Relaxed structures from a DFT study of Si on Y's site paired with one Y vacancy in YSi (Cmcm)

They can include metastable forms and reference structures, such as a clean host or a free molecule. Learned potentials proposed many of the starting structures, and made any amorphous part.

A periodic cell (Si49Y46), relaxed in r2SCAN:
95
Lattice="-8.57 -10.5623 0 8.57 -10.5623 0 -8.57 0 11.5222" pbc="T T T"
Y 2.123 -14.345 0.948
Y -4.219 -9.026 0.925
Si -4.279 -6.032 0.919
Si 0.008 -5.924 0.939
Y -2.146 -3.847 0.909
Y 2.152 -3.793 0.944
Y -0.005 -19.638 0.952
Si -4.312 -16.672 0.952
Si -0.013 -16.633 0.96
Y -2.164 -14.377 0.964
Si -2.165 -11.428 0.992
Si 2.165 -11.358 0.968
Si 6.443 -11.367 0.957
Si -6.424 -11.342 0.954
Y 4.321 -9.099 0.958
Y -2.09 -6.829 2.733
Y -6.425 -6.763 2.849
Si -2.134 -20.338 2.883
Y -2.151 -17.332 2.877
Si -4.302 -15.065 2.874
Si -0.008 -15.027 2.876
Y -4.304 -12.051 2.878
Y 4.301 -12.062 2.873
Y -8.563 -12.036 2.882
Y 0.004 -12.003 2.861
Si -6.407 -9.754 2.862
Si -2.097 -9.84 2.872
Si 2.12 -9.801 2.859
Y 2.113 -6.788 2.862
Si -4.286 -4.498 2.855
Si -0.01 -4.454 2.896
Y -4.286 -19.648 4.789
Si -4.306 -16.651 4.793
Si -0.002 -16.639 4.793
Y -6.441 -14.361 4.797
Y -2.155 -14.358 4.791
Si -10.708 -11.371 4.8
Si -2.162 -11.37 4.805
Si 2.157 -11.358 4.792
Si -6.433 -11.344 4.809
Y -8.565 -9.072 4.792
Y -4.275 -9.082 4.785
Y -0.005 -9.089 4.805
Si -4.275 -6.101 4.763
Si -0.017 -6.094 4.772
Y -6.421 -3.797 4.781
Y -2.15 -3.814 4.789
Y -6.436 -17.33 6.723
Y -2.148 -17.326 6.707
Si -4.31 -15.057 6.72
Si -8.585 -15.044 6.712
Y -4.302 -12.056 6.731
Y 0.002 -12.057 6.721
Y -8.572 -12.039 6.722
Si -10.705 -9.759 6.74
Si -6.447 -9.752 6.748
Si -2.15 -9.777 6.719
Si 2.154 -9.765 6.719
Y -6.448 -6.771 6.727
Y -2.158 -6.782 6.72
Si -8.56 -4.484 6.707
Si -4.29 -4.509 6.703
Y -4.282 -1.492 6.715
Si -8.588 -16.639 8.629
Y -10.73 -14.379 8.63
Y -6.454 -14.354 8.639
Si -10.712 -11.398 8.616
Si -2.145 -11.389 8.636
Y -12.836 -9.066 8.65
Y -0.001 -9.084 8.634
Si -4.316 -6.099 8.65
Si -8.626 -6.014 8.64
Y -6.419 -3.802 8.634
Si -6.421 -0.788 8.638
Si -4.273 -16.614 8.653
Y -2.157 -14.413 8.651
Si -6.436 -11.355 8.656
Y -4.298 -9.09 8.663
Y -8.633 -9.024 8.777
Si -4.318 -15.057 10.544
Si -8.558 -4.426 10.521
Y -8.559 -1.477 10.548
Y -10.718 -17.34 10.56
Y -6.473 -17.316 10.554
Si -8.596 -15.049 10.555
Y -12.875 -12.06 10.568
Y -4.276 -12.07 10.564
Y -8.577 -12.006 10.602
Si -10.731 -9.93 10.573
Si -6.443 -9.822 10.592
Si -2.139 -9.783 10.551
Si -14.981 -9.744 10.56
Y -6.503 -6.827 10.587
Si -4.298 -4.512 10.558
Si -9.648 -7.925 11.515

A periodic cell (Si49Y46), relaxed in r2SCAN:
95
Lattice="-8.57 -10.5623 0 8.57 -10.5623 0 -8.57 0 11.5222" pbc="T T T"
Y -2.142 -3.992 0.794
Si 6.428 -11.405 0.929
Y -4.265 -9.059 0.936
Y -0.018 -9.059 0.935
Si -4.33 -6.066 0.942
Si 0.048 -6.066 0.942
Y -0.006 -19.655 0.961
Si -4.271 -16.648 0.97
Si -0.012 -16.648 0.97
Y -2.142 -14.373 0.982
Y 2.125 -14.359 0.956
Si -6.435 -11.357 0.95
Si -2.142 -11.382 0.98
Si 2.151 -11.356 0.95
Y 4.292 -9.093 0.961
Y 2.161 -3.797 0.955
Si -2.142 -20.345 2.88
Y -2.141 -17.343 2.888
Si -4.283 -15.053 2.895
Si 0 -15.053 2.895
Y -8.573 -12.056 2.873
Y 4.289 -12.056 2.873
Y -4.287 -12.042 2.884
Y 0.004 -12.042 2.884
Si -6.423 -9.77 2.872
Si 2.14 -9.77 2.873
Si -2.142 -9.741 2.853
Y -6.438 -6.771 2.877
Y -2.141 -6.769 2.88
Y 2.155 -6.771 2.877
Si -4.29 -4.493 2.857
Si 0.007 -4.493 2.857
Y -4.278 -19.637 4.806
Si -4.288 -16.635 4.817
Si 0.005 -16.634 4.817
Y -6.43 -14.355 4.805
Y -2.141 -14.357 4.796
Si -10.712 -11.367 4.789
Si -6.425 -11.354 4.809
Si -2.142 -11.383 4.824
Si 2.141 -11.355 4.81
Y -8.576 -9.074 4.806
Y -4.286 -9.083 4.798
Y 0.003 -9.084 4.798
Si -4.288 -6.077 4.781
Si 0.006 -6.077 4.781
Y -6.423 -3.793 4.805
Y -2.142 -3.793 4.786
Y -6.429 -17.331 6.73
Si -4.281 -15.053 6.734
Si -8.581 -15.046 6.701
Y -4.269 -12.059 6.74
Y -0.015 -12.059 6.74
Y -8.578 -12.031 6.718
Si -6.44 -9.765 6.732
Si -2.142 -9.758 6.715
Si 2.156 -9.765 6.733
Y -6.424 -6.768 6.73
Y -2.141 -6.761 6.695
Si -8.571 -4.491 6.733
Si -4.272 -4.483 6.701
Y -4.276 -1.469 6.719
Y -2.141 -17.224 6.813
Si -10.712 -9.718 6.752
Si -8.587 -16.636 8.628
Si -4.324 -16.592 8.638
Y -10.712 -14.364 8.623
Y -6.488 -14.35 8.63
Si -10.712 -11.357 8.633
Si -6.429 -11.353 8.643
Si -2.142 -11.276 8.64
Y -4.282 -9.071 8.639
Y -0.002 -9.071 8.639
Si -4.266 -6.074 8.628
Si -8.527 -6.03 8.636
Y -6.365 -3.788 8.63
Si -6.424 -0.791 8.643
Y -12.823 -9.042 8.686
Y -8.601 -9.042 8.686
Si -10.71 -6.04 10.001
Si -4.333 -15.069 10.528
Y -4.269 -12.074 10.534
Si -8.52 -4.507 10.528
Y -8.585 -1.512 10.534
Y -10.712 -17.327 10.567
Y -6.475 -17.318 10.555
Si -8.592 -15.048 10.568
Y -12.851 -12.055 10.565
Y -8.572 -12.056 10.565
Si -10.712 -9.89 10.58
Si -14.993 -9.765 10.56
Si -6.43 -9.765 10.56
Si -2.142 -9.768 10.564
Y -6.377 -6.756 10.554
Si -4.261 -4.486 10.567

A periodic cell (Si49Y46), relaxed in r2SCAN:
95
Lattice="-8.57 -10.5623 0 8.57 -10.5623 0 -8.57 0 11.5222" pbc="T T T"
Y 0.008 -19.649 0.948
Si 6.432 -11.395 0.943
Si -6.411 -11.341 0.949
Si 2.134 -11.341 0.949
Y -4.254 -9.057 0.949
Y -0.023 -9.057 0.948
Y 4.285 -9.086 0.949
Si -4.261 -6.042 0.932
Si -0.015 -6.042 0.932
Y -2.138 -3.855 0.926
Si -4.281 -16.653 0.966
Si 0.004 -16.653 0.966
Y -2.139 -14.384 0.977
Y 2.13 -14.35 0.957
Si -2.139 -11.408 0.988
Y 2.163 -3.788 0.957
Si -2.138 -20.331 2.884
Y -2.138 -17.336 2.873
Si -4.293 -15.063 2.89
Si 0.016 -15.064 2.889
Y -8.561 -12.052 2.862
Y -4.286 -12.053 2.892
Y 0.008 -12.052 2.892
Y 4.284 -12.052 2.861
Si -6.423 -9.764 2.877
Si -2.138 -9.77 2.869
Si 2.146 -9.764 2.876
Y -6.423 -6.768 2.875
Y -2.138 -6.774 2.879
Y 2.145 -6.767 2.876
Si -4.293 -4.502 2.861
Si 0.016 -4.502 2.862
Y -4.256 -19.62 4.803
Si -4.264 -16.603 4.819
Si -0.013 -16.604 4.819
Y -6.441 -14.351 4.796
Y -2.138 -14.418 4.827
Si -10.709 -11.407 4.765
Si -2.139 -11.395 4.81
Si -6.436 -11.341 4.804
Si 2.159 -11.342 4.803
Y -8.592 -9.058 4.803
Y -4.284 -9.086 4.804
Y 0.007 -9.086 4.804
Si -4.28 -6.09 4.786
Si 0.004 -6.091 4.787
Y -6.407 -3.788 4.795
Y -2.139 -3.821 4.776
Y -6.445 -17.319 6.723
Si -8.582 -15.05 6.708
Si -4.322 -15.012 6.698
Y -8.571 -12.054 6.706
Y -4.294 -12.052 6.729
Y 0.017 -12.052 6.728
Si -10.709 -9.901 6.672
Si -2.138 -9.786 6.717
Si -6.458 -9.742 6.729
Si 2.181 -9.743 6.729
Y -6.401 -6.756 6.721
Y -2.139 -6.776 6.714
Si -8.525 -4.45 6.697
Si -4.265 -4.487 6.707
Y -4.277 -1.492 6.705
Si -8.562 -16.641 8.638
Si -4.255 -16.566 8.637
Y -2.138 -14.455 8.638
Y -10.709 -14.381 8.637
Y -6.446 -14.34 8.638
Si -10.709 -11.397 8.637
Si -2.138 -11.364 8.638
Si -6.451 -11.335 8.637
Y -4.28 -9.078 8.637
Y 0.003 -9.079 8.637
Y -12.741 -9.035 8.637
Y -8.676 -9.035 8.638
Si -10.709 -6.993 8.644
Si -4.285 -6.078 8.637
Si -8.591 -6.004 8.637
Y -6.401 -3.778 8.638
Si -6.396 -0.773 8.637
Y -4.295 -12.051 10.547
Si -14.959 -9.743 10.545
Si -6.458 -9.742 10.545
Y -8.552 -1.489 10.547
Y -10.709 -17.338 10.561
Y -6.444 -17.319 10.553
Si -8.582 -15.049 10.568
Si -4.321 -15.012 10.578
Y -12.846 -12.054 10.569
Y -8.571 -12.054 10.569
Si -10.708 -9.903 10.603
Si -2.138 -9.786 10.558
Y -6.403 -6.756 10.553
Si -8.526 -4.45 10.578
Si -4.265 -4.488 10.568

A periodic cell (Si49Y46), relaxed in r2SCAN:
95
Lattice="-8.57 -10.5623 0 8.57 -10.5623 0 -8.57 0 11.5222" pbc="T T T"
Y -0.005 -19.645 0.942
Y 2.11 -14.34 0.947
Si 6.422 -11.385 0.938
Si -6.423 -11.343 0.949
Si 2.127 -11.343 0.949
Y -4.234 -9.065 0.926
Y -0.062 -9.065 0.926
Y 4.279 -9.082 0.942
Si -4.278 -6.021 0.913
Si -0.018 -6.021 0.913
Y -2.148 -3.84 0.898
Y 2.165 -3.778 0.947
Si -4.293 -16.646 0.963
Si -0.003 -16.646 0.963
Y -2.148 -14.387 0.968
Si -2.148 -11.45 1.01
Y -6.41 -6.757 2.845
Y -2.148 -6.777 2.779
Y 2.115 -6.757 2.845
Si -4.298 -4.477 2.842
Si 0.002 -4.477 2.842
Si -2.148 -20.31 2.884
Y -2.148 -17.319 2.877
Si -4.306 -15.047 2.892
Si 0.01 -15.047 2.891
Y -4.307 -12.054 2.903
Y 0.012 -12.054 2.903
Y -8.571 -12.034 2.861
Y 4.276 -12.034 2.861
Si -2.148 -9.818 2.896
Si -6.432 -9.749 2.871
Si 2.137 -9.749 2.871
Y -4.267 -19.604 4.801
Si -4.296 -16.595 4.806
Si 0 -16.595 4.806
Y -2.148 -14.433 4.843
Y -6.464 -14.338 4.786
Si -10.718 -11.361 4.78
Si -2.148 -11.386 4.813
Si -6.448 -11.32 4.805
Si 2.152 -11.32 4.805
Y -4.289 -9.076 4.804
Y -0.007 -9.076 4.804
Y -8.599 -9.042 4.801
Si -4.271 -6.076 4.759
Si -0.024 -6.076 4.759
Y -6.402 -3.776 4.786
Y -2.148 -3.796 4.755
Y -6.476 -17.306 6.725
Si -8.603 -15.043 6.691
Si -4.349 -15.037 6.713
Y -4.31 -12.055 6.723
Y 0.014 -12.055 6.723
Y -8.583 -12.038 6.707
Si -10.718 -9.845 6.718
Si -2.148 -9.788 6.72
Si -6.476 -9.726 6.737
Si 2.181 -9.726 6.737
Y -2.148 -6.772 6.698
Y -6.389 -6.743 6.725
Si -8.517 -4.475 6.712
Si -4.263 -4.481 6.691
Y -4.282 -1.476 6.707
Si -8.595 -16.644 8.63
Si -4.356 -16.53 8.617
Y -2.148 -14.539 8.626
Y -10.718 -14.38 8.632
Y -6.499 -14.327 8.625
Si -10.718 -11.416 8.607
Si -2.148 -11.397 8.633
Si -6.462 -11.32 8.633
Y -4.285 -9.084 8.634
Y -0.01 -9.084 8.634
Si -4.27 -6.082 8.63
Si -8.51 -5.968 8.617
Y -6.366 -3.765 8.625
Si -6.404 -0.757 8.633
Y -12.726 -8.962 8.69
Y -8.709 -8.962 8.69
Y -6.465 -17.318 10.538
Si -4.34 -15.034 10.532
Y -4.307 -12.056 10.541
Si -2.148 -9.796 10.549
Si -14.962 -9.745 10.543
Si -6.474 -9.745 10.543
Y -6.4 -6.755 10.538
Si -8.525 -4.471 10.532
Y -8.559 -1.494 10.541
Y -10.718 -17.342 10.563
Si -8.596 -15.059 10.56
Y -12.863 -12.069 10.559
Y -8.573 -12.069 10.559
Si -10.718 -10.003 10.583
Si -4.27 -4.496 10.56
Si -10.718 -7.671 10.763

A periodic cell (Si49Y46), relaxed in r2SCAN:
95
Lattice="-8.57 -10.5623 0 8.57 -10.5623 0 -8.57 0 11.5222" pbc="T T T"
Si -4.277 -6.049 0.947
Y -2.147 -3.867 0.928
Y -0.013 -19.648 0.98
Si -4.272 -16.646 1.021
Si -0.013 -16.636 1.006
Y -2.147 -14.362 1.015
Y 2.123 -14.35 0.976
Si -2.149 -11.371 0.996
Si 6.422 -11.399 0.973
Si -6.429 -11.341 0.989
Si 2.127 -11.341 0.97
Y -4.273 -9.065 0.981
Y -0.031 -9.051 0.964
Y 4.286 -9.092 0.981
Si -0.011 -6.04 0.956
Y 2.165 -3.788 0.992
Si -2.149 -20.306 2.933
Y -2.143 -17.326 2.933
Si -4.294 -15.051 2.945
Si 0.001 -15.019 2.903
Y -8.579 -12.036 2.9
Y -4.295 -12.049 2.925
Y -0.002 -12.037 2.906
Y 4.276 -12.045 2.888
Si -6.44 -9.759 2.917
Si -2.149 -9.771 2.897
Si 2.135 -9.758 2.899
Y -6.411 -6.773 2.893
Y -2.147 -6.771 2.891
Y 2.131 -6.763 2.903
Si -4.287 -4.494 2.869
Si 0.002 -4.488 2.88
Y -4.281 -19.627 4.834
Y -6.472 -14.348 4.823
Si -10.727 -11.38 4.805
Si -2.147 -11.424 4.839
Si -6.449 -11.341 4.837
Si 2.139 -11.343 4.826
Y -4.286 -9.097 4.833
Y -0.012 -9.093 4.828
Si -4.269 -6.088 4.804
Si -0.022 -6.084 4.804
Si -8.44 -6.038 4.786
Y -6.382 -3.784 4.799
Y -2.148 -3.807 4.801
Si -4.326 -16.617 4.851
Y -2.126 -14.518 4.946
Y -8.625 -9.012 4.9
Si -8.61 -15.052 6.736
Y -8.596 -12.038 6.747
Si -2.15 -9.817 6.748
Y -6.383 -6.752 6.746
Y -2.146 -6.791 6.734
Si -4.258 -4.494 6.735
Y -4.298 -1.497 6.743
Y -6.5 -17.321 6.752
Si -4.386 -15.065 6.754
Y -4.302 -12.083 6.755
Y 0.003 -12.063 6.758
Si -10.752 -9.898 6.756
Si -6.46 -9.759 6.763
Si 2.157 -9.756 6.758
Si -9.829 -6.543 6.795
Si -8.403 -4.42 6.759
Y -2.123 -14.672 8.602
Y -8.675 -8.958 8.626
Si -8.609 -16.648 8.671
Si -4.381 -16.582 8.658
Y -10.72 -14.381 8.674
Y -6.503 -14.343 8.67
Si -10.729 -11.392 8.679
Si -2.148 -11.413 8.664
Si -6.458 -11.333 8.667
Y -4.28 -9.101 8.668
Y -0.017 -9.096 8.671
Y -12.803 -9.011 8.665
Si -4.254 -6.093 8.669
Si -8.381 -6.006 8.729
Y -6.343 -3.774 8.699
Si -6.417 -0.771 8.674
Y -10.717 -17.35 10.611
Y -6.49 -17.319 10.583
Si -8.601 -15.052 10.601
Si -4.332 -15.07 10.56
Y -4.297 -12.078 10.574
Y -12.857 -12.05 10.599
Y -8.587 -12.041 10.589
Si -10.723 -9.844 10.574
Si -6.462 -9.751 10.57
Si -2.149 -9.814 10.583
Si -14.978 -9.746 10.581
Y -6.354 -6.769 10.599
Si -8.528 -4.466 10.6
Si -4.253 -4.497 10.615
Y -8.566 -1.5 10.584

A periodic cell (Si49Y46), relaxed in r2SCAN:
95
Lattice="-8.57 -10.5623 0 8.57 -10.5623 0 -8.57 0 11.5222" pbc="T T T"
Y -0.088 -8.972 0.85
Y -0.001 -19.644 0.949
Si 0.011 -16.646 0.95
Y 2.134 -14.343 0.933
Si 6.427 -11.386 0.949
Si 2.131 -11.34 0.943
Y 4.288 -9.084 0.942
Si -4.254 -6.02 0.94
Y -2.118 -3.837 0.944
Si -4.268 -16.638 0.986
Y -2.139 -14.367 0.956
Si -6.431 -11.351 0.965
Si -2.156 -11.409 0.993
Y -4.284 -9.089 0.96
Si 0.06 -5.975 1.004
Y 2.174 -3.777 1.007
Y -2.138 -6.762 2.827
Si -2.146 -20.312 2.888
Y -2.134 -17.319 2.874
Si 0.018 -15.053 2.852
Si -4.278 -15.04 2.916
Y -4.298 -12.054 2.906
Y -8.568 -12.027 2.885
Y 0.008 -12.028 2.856
Y 4.276 -12.029 2.865
Si -6.438 -9.756 2.889
Si -2.143 -9.792 2.886
Si 2.124 -9.736 2.855
Y -6.407 -6.758 2.853
Y 2.146 -6.753 2.88
Si -4.289 -4.463 2.864
Si 0.01 -4.422 2.951
Y -4.27 -19.61 4.798
Si -4.265 -16.603 4.826
Si 0.005 -16.578 4.794
Y -6.434 -14.34 4.831
Si -10.721 -11.368 4.78
Si -2.138 -11.378 4.801
Si -6.436 -11.332 4.814
Si 2.143 -11.315 4.783
Y -4.287 -9.075 4.816
Y -0.008 -9.071 4.807
Y -8.601 -9.049 4.805
Si -4.281 -6.083 4.778
Si -0.013 -6.07 4.794
Y -6.41 -3.766 4.767
Y -2.152 -3.797 4.796
Y -2.111 -14.43 4.856
Y -6.457 -17.317 6.738
Si -8.591 -15.064 6.729
Si -4.303 -15.047 6.733
Y -8.579 -12.058 6.709
Y -4.284 -12.069 6.725
Y 0.013 -12.063 6.717
Si -10.727 -9.86 6.708
Si -2.142 -9.799 6.725
Si -6.468 -9.732 6.729
Si 2.164 -9.741 6.723
Y -2.156 -6.781 6.717
Y -6.43 -6.734 6.694
Si -8.461 -4.458 6.661
Si -4.277 -4.49 6.704
Y -4.301 -1.495 6.693
Si -8.587 -16.652 8.646
Si -4.305 -16.57 8.618
Y -2.038 -14.662 8.632
Y -10.726 -14.39 8.641
Y -6.471 -14.345 8.634
Si -10.734 -11.442 8.595
Si -6.443 -11.351 8.632
Si -2.138 -11.425 8.634
Y -8.659 -9.108 8.647
Y -4.293 -9.092 8.635
Y -0.008 -9.091 8.636
Si -4.321 -6.086 8.636
Y -6.397 -3.78 8.624
Si -6.419 -0.786 8.63
Y -12.784 -9.025 8.65
Si -9.17 -6.627 10.007
Y -6.428 -17.336 10.545
Si -4.299 -15.044 10.531
Y -4.285 -12.074 10.545
Si -10.74 -9.961 10.534
Si -14.98 -9.767 10.548
Si -6.449 -9.775 10.548
Y -10.725 -17.345 10.562
Si -8.583 -15.066 10.557
Y -12.873 -12.066 10.561
Y -8.575 -12.061 10.563
Si -2.143 -9.805 10.55
Y -6.368 -6.763 10.613
Si -4.275 -4.49 10.575
Si -8.463 -4.433 10.634
Y -8.57 -1.494 10.553
Si -11.132 -7.61 10.794

A periodic cell (Si49Y46), relaxed in r2SCAN:
95
Lattice="-8.57 -10.5623 0 8.57 -10.5623 0 -8.57 0 11.5222" pbc="T T T"
Y -0.001 -19.647 0.961
Si -4.289 -16.647 0.961
Si 0.003 -16.647 0.961
Y -2.143 -14.388 0.961
Y 2.119 -14.346 0.961
Si -2.143 -11.404 0.961
Si 6.427 -11.37 0.961
Si -6.4 -11.341 0.961
Si 2.115 -11.341 0.961
Y 4.286 -9.085 0.961
Y -4.175 -9.041 0.961
Y -0.111 -9.041 0.961
Si -2.143 -6.999 0.96
Si -4.26 -6.01 0.961
Si -0.026 -6.01 0.961
Y -2.143 -3.898 0.961
Y 2.165 -3.784 0.961
Si -2.143 -20.355 2.882
Y -2.143 -17.345 2.885
Si -4.269 -15.056 2.891
Si -0.017 -15.056 2.891
Y -8.557 -12.058 2.87
Y -4.28 -12.061 2.893
Y -0.005 -12.061 2.893
Y 4.271 -12.058 2.87
Si -2.143 -9.909 2.926
Si -6.393 -9.749 2.869
Si 2.108 -9.749 2.869
Y -6.449 -6.763 2.876
Y 2.164 -6.763 2.876
Si -4.326 -4.457 2.901
Si 0.041 -4.456 2.901
Y -4.289 -19.655 4.795
Si -4.285 -16.659 4.813
Si -0.001 -16.659 4.813
Y -6.41 -14.357 4.803
Y -2.143 -14.39 4.823
Si -10.713 -11.401 4.789
Si -2.143 -11.415 4.833
Si -6.415 -11.348 4.795
Si 2.13 -11.348 4.795
Y -8.567 -9.093 4.795
Y -4.259 -9.064 4.794
Y -0.026 -9.064 4.794
Si -4.267 -6.048 4.778
Si -0.018 -6.048 4.778
Y -2.143 -3.862 4.771
Y -6.445 -3.794 4.803
Y -6.428 -17.336 6.722
Y -2.143 -17.342 6.721
Si -8.558 -15.07 6.708
Si -4.297 -15.07 6.737
Y -8.565 -12.059 6.707
Y -4.29 -12.059 6.738
Y 0.004 -12.059 6.738
Si -10.713 -9.776 6.731
Si -6.428 -9.77 6.722
Si -2.143 -9.776 6.714
Si 2.142 -9.77 6.722
Y -6.428 -6.774 6.722
Y -2.143 -6.78 6.724
Si -8.558 -4.508 6.737
Si -4.297 -4.508 6.708
Y -4.29 -1.496 6.707
Si -8.571 -16.659 8.632
Y -10.713 -14.391 8.621
Y -6.445 -14.357 8.642
Si -10.713 -11.415 8.611
Si -6.44 -11.348 8.649
Y -4.289 -9.093 8.65
Y 0.003 -9.093 8.65
Si -4.285 -6.097 8.632
Y -6.41 -3.795 8.642
Si -6.415 -0.785 8.649
Si -4.267 -16.61 8.667
Y -2.143 -14.424 8.673
Si -2.143 -11.401 8.655
Y -12.829 -9.064 8.65
Y -8.596 -9.064 8.65
Si -8.589 -6.048 8.667
Si -4.326 -15.019 10.544
Si -10.713 -9.91 10.518
Si -8.53 -4.456 10.544
Y -10.713 -17.345 10.559
Y -6.449 -17.325 10.568
Si -8.587 -15.056 10.553
Y -12.85 -12.061 10.552
Y -8.575 -12.061 10.552
Y -4.299 -12.058 10.574
Si -2.143 -9.793 10.563
Si -14.963 -9.749 10.575
Si -6.462 -9.749 10.575
Y -6.406 -6.763 10.568
Si -4.269 -4.494 10.553
Y -8.557 -1.495 10.574

A periodic cell (Si49Y46), relaxed in r2SCAN:
95
Lattice="-8.57 -10.5623 0 8.57 -10.5623 0 -8.57 0 11.5222" pbc="T T T"
Y -0.047 -8.988 0.848
Y 2.147 -14.365 0.944
Si -6.435 -11.359 0.948
Si 2.155 -11.361 0.947
Si 6.431 -11.405 0.938
Y -4.255 -9.027 0.881
Y -2.118 -3.906 0.891
Y -0.004 -19.65 0.958
Si -4.277 -16.642 0.979
Si -0.006 -16.642 0.953
Y -2.141 -14.361 0.961
Si -2.143 -11.349 0.951
Y 4.288 -9.084 0.955
Si -4.33 -6.037 1.001
Si 0.036 -5.991 1.015
Y 2.153 -3.798 0.984
Si 0.005 -15.045 2.847
Y -0.004 -12.02 2.841
Si -2.139 -9.719 2.829
Si -2.142 -20.32 2.885
Y -2.133 -17.335 2.884
Si -4.269 -15.043 2.913
Y -8.563 -12.031 2.889
Y -4.275 -12.032 2.869
Y 4.285 -12.028 2.88
Si -6.412 -9.762 2.864
Si 2.122 -9.746 2.856
Y -6.432 -6.77 2.873
Y 2.15 -6.758 2.89
Y -2.133 -6.746 2.905
Si -4.28 -4.426 2.901
Si 0.019 -4.43 2.944
Y -4.286 -19.624 4.808
Si -4.256 -16.637 4.843
Si 0.009 -16.617 4.802
Y -6.401 -14.35 4.845
Y -2.103 -14.361 4.798
Si -6.403 -11.354 4.798
Si -2.137 -11.373 4.804
Si -10.71 -11.339 4.798
Si 2.124 -11.339 4.789
Y -8.564 -9.064 4.806
Y -4.28 -9.07 4.796
Y -0.01 -9.071 4.795
Si -4.295 -6.066 4.791
Si -0.001 -6.058 4.803
Y -6.441 -3.776 4.789
Y -2.142 -3.776 4.816
Y -6.458 -17.35 6.717
Si -4.223 -15.054 6.746
Si -8.576 -15.048 6.732
Y -4.25 -12.057 6.726
Y -0.029 -12.084 6.732
Y -8.566 -12.05 6.709
Si -6.421 -9.773 6.716
Si -2.143 -9.758 6.712
Si 2.13 -9.779 6.718
Si -10.715 -9.74 6.732
Y -6.45 -6.757 6.698
Y -2.156 -6.758 6.707
Si -8.514 -4.523 6.692
Si -4.287 -4.486 6.712
Y -4.293 -1.477 6.704
Y -2.027 -17.192 6.938
Si -8.599 -16.645 8.64
Si -4.409 -16.636 8.574
Y -10.724 -14.377 8.632
Y -6.464 -14.38 8.633
Si -10.721 -11.392 8.611
Si -6.402 -11.393 8.627
Si -2.144 -11.277 8.636
Y -8.574 -9.153 8.645
Y -4.294 -9.072 8.637
Y -0.012 -9.079 8.637
Si -4.326 -6.083 8.641
Y -6.386 -3.799 8.626
Si -6.445 -0.816 8.632
Y -12.855 -9.057 8.656
Si -9.33 -6.684 9.973
Si -4.281 -15.09 10.523
Y -4.25 -12.089 10.538
Si -10.724 -9.878 10.52
Si -15.009 -9.791 10.549
Si -11.642 -6.872 10.475
Y -8.6 -1.526 10.541
Y -6.46 -17.352 10.556
Y -10.727 -17.33 10.568
Si -8.581 -15.063 10.557
Y -12.861 -12.059 10.552
Y -8.562 -12.064 10.551
Si -6.416 -9.807 10.551
Si -2.143 -9.772 10.564
Y -6.409 -6.78 10.61
Si -8.494 -4.534 10.558
Si -4.278 -4.49 10.575

A periodic cell (Si49Y46), relaxed in r2SCAN:
95
Lattice="-8.57 -10.5623 0 8.57 -10.5623 0 -8.57 0 11.5222" pbc="T T T"
Y -2.167 -3.991 0.801
Si 6.429 -11.413 0.933
Y -4.243 -9.011 0.889
Si 0.028 -6.054 0.935
Y -0.005 -19.655 0.967
Si -4.27 -16.643 0.98
Si -0.021 -16.646 0.981
Y -2.139 -14.368 0.99
Y 2.108 -14.358 0.978
Si -6.426 -11.352 0.953
Si -2.132 -11.373 0.982
Si 2.158 -11.357 0.96
Y -0.001 -9.068 0.958
Y 4.294 -9.09 0.968
Si -4.423 -6.048 0.999
Y 2.169 -3.793 0.953
Si 0.003 -4.484 2.845
Si -2.14 -20.339 2.886
Y -2.144 -17.34 2.898
Si -4.283 -15.041 2.904
Si -0.007 -15.049 2.914
Y -8.57 -12.05 2.877
Y -4.281 -12.03 2.882
Y 0.004 -12.04 2.894
Y 4.29 -12.041 2.887
Si -6.416 -9.764 2.87
Si 2.142 -9.764 2.883
Si -2.142 -9.732 2.851
Y -6.451 -6.775 2.894
Y -2.149 -6.763 2.873
Y 2.151 -6.765 2.878
Si -4.287 -4.453 2.882
Y -4.279 -19.628 4.814
Si -4.295 -16.631 4.824
Si 0.002 -16.641 4.84
Y -6.434 -14.352 4.807
Y -2.142 -14.357 4.81
Si -10.711 -11.356 4.799
Si -6.417 -11.353 4.806
Si -2.141 -11.381 4.827
Si 2.142 -11.35 4.822
Y -8.57 -9.074 4.81
Y -4.28 -9.077 4.804
Y -0.001 -9.082 4.799
Si -4.287 -6.064 4.786
Si -0.008 -6.074 4.769
Y -6.429 -3.788 4.821
Y -2.143 -3.784 4.787
Y -6.471 -17.339 6.715
Si -8.592 -15.044 6.698
Si -4.275 -15.047 6.742
Y -4.266 -12.057 6.744
Y -0.013 -12.059 6.74
Y -8.574 -12.03 6.718
Si -6.43 -9.764 6.734
Si -2.14 -9.759 6.721
Si 2.153 -9.765 6.745
Y -6.405 -6.766 6.737
Y -2.143 -6.759 6.693
Si -4.272 -4.475 6.71
Y -4.272 -1.459 6.729
Y -2.151 -17.216 6.833
Si -10.709 -9.714 6.76
Si -8.575 -4.516 6.76
Si -8.605 -16.638 8.634
Si -4.465 -16.599 8.592
Y -10.708 -14.361 8.629
Y -6.513 -14.353 8.62
Si -10.702 -11.356 8.633
Si -6.421 -11.353 8.644
Si -2.137 -11.279 8.646
Y -4.275 -9.072 8.644
Y -0.006 -9.075 8.646
Si -4.251 -6.07 8.635
Y -6.355 -3.797 8.645
Si -6.423 -0.793 8.649
Y -12.805 -8.991 8.725
Y -8.582 -9.034 8.671
Si -8.505 -6.032 8.66
Si -4.381 -15.043 10.515
Y -4.265 -12.071 10.541
Si -11.574 -6.592 10.504
Si -8.511 -4.537 10.536
Y -8.583 -1.53 10.545
Y -10.713 -17.33 10.579
Y -6.476 -17.32 10.562
Si -8.596 -15.048 10.575
Y -8.558 -12.06 10.567
Y -12.836 -12.043 10.566
Si -10.675 -9.89 10.576
Si -14.997 -9.777 10.561
Si -6.424 -9.766 10.564
Si -2.139 -9.773 10.571
Y -6.362 -6.756 10.558
Si -4.25 -4.486 10.574
